Relaxed structures: Pmn21 Cu3PSe4(010) on R-3 BaSnF6(11-20)

2 cells of Cu3PSe4(010) on 3 of BaSnF6(11-20), with [100] along [0001]; the film is strained by −0.3% and −4.2% in the plane and +2.5% along its normal. The learned potential PET-MAD placed the film on the substrate, for up to three pairs of terminations. DFT then relaxed up to 6 Å on each side of the interface, with the rest of the substrate held and the rest of the film rigid, and the same atoms of each slab alone.

The interface (15 Ba, 48 Cu, 90 F, 16 P, 64 Se and 15 Sn atoms), relaxed in r2SCAN+rVV10:
248
Lattice="3.6585 6.3382 0 -10.9806 6.3382 0 0 0 60.48" pbc="T T F"
F 0.851 2.129 7.702
F -5.25 8.467 7.702
F -0.37 8.467 7.702
F -6.449 3.863 8.01
F -1.569 3.863 8.01
F -7.67 10.201 8.01
F -3.837 4.99 8.689
F 1.042 4.99 8.689
F -5.059 11.329 8.689
Sn -3.077 3.184 9.053
Sn 1.802 3.184 9.053
Sn -4.299 9.522 9.053
Ba -6.084 6.325 9.275
Ba -1.204 6.325 9.275
Ba -7.305 12.664 9.275
F -2.262 1.412 9.491
F -8.363 7.75 9.491
F -3.484 7.75 9.491
F -4.569 2.666 10.261
F 0.311 2.666 10.261
F -5.79 9.004 10.261
F -2.153 4.037 10.613
F -8.254 10.375 10.613
F -3.374 10.375 10.613
F -9.478 5.479 11.372
F -4.598 5.479 11.372
F 0.281 5.479 11.372
F -0.87 0.502 11.793
F -6.971 6.84 11.793
F -2.091 6.84 11.793
F -9.217 8.132 12.444
F -4.337 8.132 12.444
F 0.543 8.132 12.444
Ba -0.621 3.169 12.809
Ba -6.721 9.507 12.809
Ba -1.842 9.507 12.809
Sn -8.54 6.334 12.889
Sn -3.66 6.334 12.889
Sn 1.22 6.334 12.889
F -2.982 4.525 13.289
F 1.898 4.525 13.289
F -4.203 10.863 13.289
F -5.235 5.825 13.961
F -0.356 5.825 13.961
F -6.456 12.163 13.961
F -1.488 0.873 14.376
F -7.589 7.211 14.376
F -2.71 7.211 14.376
F 0.878 2.297 15.032
F -5.223 8.635 15.032
F -0.343 8.635 15.032
F -6.356 3.682 15.447
F -1.476 3.682 15.447
F -7.577 10.02 15.447
F -8.609 4.983 16.119
F -3.729 4.983 16.119
F 1.15 4.983 16.119
Ba 0 0 16.534
Sn -3.05 3.169 16.534
Sn 1.829 3.169 16.534
Ba -6.101 6.338 16.534
Ba -1.221 6.338 16.534
Sn -4.272 9.507 16.534
F -8.472 7.694 16.949
F -3.593 7.694 16.949
F 1.287 7.694 16.949
F 0.255 2.656 17.621
F -5.846 8.994 17.621
F -0.966 8.994 17.621
F -6.979 4.042 18.036
F -2.099 4.042 18.036
F -8.2 10.38 18.036
F -4.613 5.466 18.692
F 0.267 5.466 18.692
F -5.834 11.804 18.692
F -0.866 0.513 19.107
F -6.967 6.851 19.107
F -2.087 6.851 19.107
F -3.119 1.814 19.779
F -9.22 8.152 19.779
F -4.34 8.152 19.779
Ba -5.483 3.172 20.219
Ba -0.603 3.177 20.241
Sn -8.545 6.343 20.175
Sn -3.666 6.345 20.181
Sn 1.222 6.345 20.175
Ba -6.712 9.508 20.242
F -7.87 4.546 20.615
F -2.981 4.547 20.602
F 1.897 4.545 20.616
F -5.25 5.829 21.246
F -10.107 5.845 21.284
F -0.332 5.85 21.285
F -7.621 7.192 21.699
F -2.707 7.199 21.684
F 2.165 7.189 21.695
F -5.176 8.572 22.316
F -3.919 2.364 22.394
F 0.889 2.333 22.474
F -2.793 9.937 22.737
F -1.486 3.758 22.755
F -7.656 10.02 22.825
F -3.874 4.973 23.444
F -5.093 11.2 23.548
F 1.092 4.965 23.654
Ba -6.201 6.23 23.774
Ba 3.631 6.348 23.83
Ba -1.166 6.479 23.785
Sn -2.998 3.263 23.924
Sn -4.312 9.395 23.901
Sn -9.14 9.485 24.027
F -2.235 1.467 24.31
F -8.462 7.638 24.351
F -3.542 7.625 24.355
F -5.92 8.692 24.785
F -4.497 2.627 24.996
F 0.328 2.523 25.093
F -2.078 4.447 25.216
F -3.323 10.367 25.274
F -8.167 10.442 25.439
Se -1.997 2.908 27.496
Se -0.157 6.202 27.488
Se -7.482 6.261 27.508
Se -5.541 9.476 27.5
Cu -7.569 10.246 28.236
Cu -2.034 7.228 28.348
Cu -3.648 4.229 28.399
Cu -9.3 7.382 28.357
Se -2.116 9.556 28.441
Se 3.307 6.251 28.472
P 1.347 7.401 28.684
P -4.085 10.68 28.68
Cu -0.793 4.395 28.856
Cu -6.195 7.684 28.866
Se 1.395 3.202 29.14
Se -4.051 6.395 29.143
Cu -1.382 9.076 30.67
Cu -6.875 12.235 30.707
Se 0.654 7.84 30.796
Se -4.797 11.074 30.794
Se -1.268 4.745 31.152
P -3.223 5.911 31.173
Se -6.735 7.954 31.159
P -8.715 9.071 31.162
Cu -1.35 2.581 32.119
Cu -6.81 5.792 32.127
Cu 0.563 5.887 32.13
Cu -4.9 9.108 32.12
Se 0.726 1.461 32.22
Se -4.762 4.631 32.214
Se 2.597 4.702 32.215
Se -2.884 7.883 32.217
Se -2.029 3.06 34.363
Se -7.519 6.229 34.363
Se -0.172 6.288 34.362
Se -5.663 9.457 34.362
Cu -4.028 4.324 34.472
Cu -2.261 7.395 34.475
Cu -9.518 7.493 34.472
Cu -7.751 10.564 34.475
Se 3.332 6.342 35.511
P 1.373 7.469 35.51
Se -2.158 9.511 35.511
P -4.118 10.638 35.51
Cu -0.487 4.32 35.673
Cu -5.977 7.489 35.673
Se 1.572 3.132 35.783
Se -3.918 6.301 35.783
Se 0.66 7.886 37.61
Se -4.831 11.055 37.61
Cu -1.399 9.072 37.718
Cu -6.889 12.241 37.718
Se -1.244 4.756 37.882
P -3.202 5.887 37.883
Se -6.734 7.925 37.882
P -8.692 9.056 37.883
Cu -1.342 2.641 38.92
Cu -6.832 5.81 38.92
Cu 0.543 5.908 38.919
Cu -4.947 9.078 38.919
Se 0.743 1.533 39.029
Se 2.543 4.647 39.031
Se -4.747 4.702 39.029
Se -2.947 7.817 39.031
Se -2.029 3.06 41.169
Se -7.519 6.229 41.169
Se -0.172 6.288 41.169
Se -5.663 9.457 41.169
Cu -4.028 4.324 41.279
Cu -2.261 7.395 41.282
Cu -9.518 7.493 41.279
Cu -7.751 10.564 41.282
Se 3.332 6.342 42.318
P 1.373 7.469 42.317
Se -2.158 9.511 42.318
P -4.118 10.638 42.317
Cu -0.487 4.32 42.48
Cu -5.977 7.489 42.48
Se 1.572 3.132 42.589
Se -3.918 6.301 42.589
Se 0.66 7.886 44.416
Se -4.831 11.055 44.416
Cu -1.399 9.072 44.525
Cu -6.889 12.241 44.525
Se -1.244 4.756 44.689
P -3.202 5.887 44.69
Se -6.734 7.925 44.689
P -8.692 9.056 44.69
Cu -1.342 2.641 45.726
Cu -6.832 5.81 45.726
Cu 0.543 5.908 45.725
Cu -4.947 9.078 45.725
Se 0.743 1.533 45.836
Se 2.543 4.647 45.837
Se -4.747 4.702 45.836
Se -2.947 7.817 45.837
Se -2.029 3.06 47.975
Se -7.519 6.229 47.975
Se -0.172 6.288 47.975
Se -5.663 9.457 47.975
Cu -4.011 4.35 48.087
Cu -2.281 7.362 48.088
Cu -9.501 7.519 48.087
Cu -7.771 10.531 48.088
Se 3.311 6.355 49.065
P 1.349 7.482 49.055
Se -2.179 9.524 49.065
P -4.142 10.652 49.055
Se 1.599 3.116 49.452
Cu -0.479 4.315 49.475
Se -3.891 6.285 49.452
Cu -5.969 7.484 49.475
Se 0.498 7.982 51.055
Se -4.992 11.151 51.055
Cu -1.825 9.329 51.385
Cu -7.315 12.499 51.385
P -3.145 5.863 51.573
P -8.635 9.033 51.573
Cu -1.064 2.35 51.767
Se -1.181 4.722 51.754
Cu -6.554 5.519 51.767
Cu 0.927 5.81 51.769
Se -6.671 7.891 51.754
Cu -4.563 8.979 51.769
Se 0.843 1.544 52.782
Se 2.593 4.571 52.78
Se -4.647 4.713 52.782
Se -2.898 7.74 52.78

The strained slab of Pmn21 Cu3PSe4(010) alone (48 Cu, 16 P and 64 Se atoms), relaxed in r2SCAN+rVV10:
128
Lattice="3.6585 6.3382 0 -10.9806 6.3382 0 0 0 38.4" pbc="T T F"
Se -1.99 3.037 6.54
Se -7.48 6.206 6.543
Se -0.107 6.298 6.54
Se -5.599 9.466 6.542
Cu -3.692 4.256 7.509
Se 3.352 6.352 7.531
Cu -2.015 7.161 7.508
Cu -9.183 7.425 7.512
Se -2.138 9.521 7.531
Cu -7.506 10.332 7.51
P 1.385 7.488 7.726
P -4.106 10.656 7.726
Cu -0.847 4.552 7.925
Cu -6.324 7.712 7.928
Se 1.401 3.254 8.267
Se -4.089 6.423 8.267
Cu -1.382 9.086 9.764
Cu -6.872 12.255 9.764
Se 0.68 7.895 9.852
Se -4.81 11.064 9.852
Se -1.262 4.791 10.246
Se -6.752 7.96 10.247
P -3.237 5.931 10.275
P -8.727 9.1 10.274
Cu -1.346 2.623 11.209
Cu -6.837 5.792 11.209
Cu 0.573 5.948 11.209
Cu -4.917 9.117 11.209
Se 0.717 1.476 11.313
Se -4.773 4.646 11.313
Se 2.598 4.735 11.313
Se -2.893 7.905 11.313
Se -2.033 3.088 13.452
Se -7.523 6.257 13.452
Se -0.176 6.315 13.452
Se -5.667 9.484 13.452
Cu -4.032 4.351 13.562
Cu -2.265 7.423 13.565
Cu -9.522 7.521 13.562
Cu -7.755 10.592 13.565
Se 3.328 6.369 14.601
P 1.369 7.497 14.6
Se -2.162 9.538 14.601
P -4.122 10.666 14.6
Cu -0.491 4.348 14.763
Cu -5.982 7.517 14.763
Se 1.568 3.159 14.873
Se -3.922 6.329 14.873
Se 0.656 7.914 16.7
Se -4.835 11.083 16.7
Cu -1.403 9.099 16.808
Cu -6.893 12.268 16.808
Se -1.248 4.784 16.972
P -3.206 5.914 16.973
Se -6.738 7.953 16.972
P -8.696 9.083 16.973
Cu -1.346 2.668 18.01
Cu -6.836 5.837 18.01
Cu 0.539 5.936 18.009
Cu -4.951 9.105 18.009
Se 0.739 1.561 18.119
Se -4.751 4.73 18.119
Se 2.539 4.675 18.12
Se -2.951 7.844 18.12
Se -2.033 3.088 20.259
Se -7.523 6.257 20.259
Se -0.176 6.315 20.258
Se -5.667 9.484 20.258
Cu -4.032 4.351 20.369
Cu -2.265 7.423 20.372
Cu -9.522 7.521 20.369
Cu -7.755 10.592 20.372
Se 3.328 6.369 21.408
P 1.369 7.497 21.407
Se -2.162 9.538 21.408
P -4.122 10.666 21.407
Cu -0.491 4.348 21.57
Cu -5.982 7.517 21.57
Se 1.568 3.159 21.679
Se -3.922 6.329 21.679
Se 0.656 7.914 23.506
Se -4.835 11.083 23.506
Cu -1.403 9.099 23.614
Cu -6.893 12.268 23.614
Se -1.248 4.784 23.779
P -3.206 5.914 23.78
Se -6.738 7.953 23.779
P -8.696 9.083 23.78
Cu -1.346 2.668 24.816
Cu -6.836 5.837 24.816
Cu 0.539 5.936 24.815
Cu -4.951 9.105 24.815
Se 0.739 1.561 24.926
Se -4.751 4.73 24.926
Se 2.539 4.675 24.927
Se -2.951 7.844 24.927
Se -2.033 3.088 27.065
Se -7.523 6.257 27.065
Se -0.176 6.315 27.065
Se -5.667 9.484 27.065
Cu -4.015 4.378 27.177
Cu -2.285 7.389 27.178
Cu -9.505 7.547 27.177
Cu -7.775 10.558 27.178
P 1.345 7.51 28.145
P -4.146 10.679 28.145
Se 3.307 6.382 28.155
Se -2.184 9.551 28.155
Se 1.595 3.144 28.542
Se -3.895 6.313 28.542
Cu -0.483 4.342 28.565
Cu -5.973 7.511 28.565
Se 0.494 8.009 30.145
Se -4.996 11.178 30.145
Cu -1.829 9.357 30.475
Cu -7.319 12.526 30.475
P -3.149 5.891 30.663
P -8.639 9.06 30.663
Se -1.185 4.75 30.844
Se -6.676 7.919 30.844
Cu -1.068 2.377 30.857
Cu -6.558 5.546 30.857
Cu 0.923 5.837 30.859
Cu -4.567 9.006 30.859
Se 0.839 1.571 31.872
Se 2.589 4.598 31.87
Se -4.651 4.74 31.872
Se -2.902 7.767 31.87
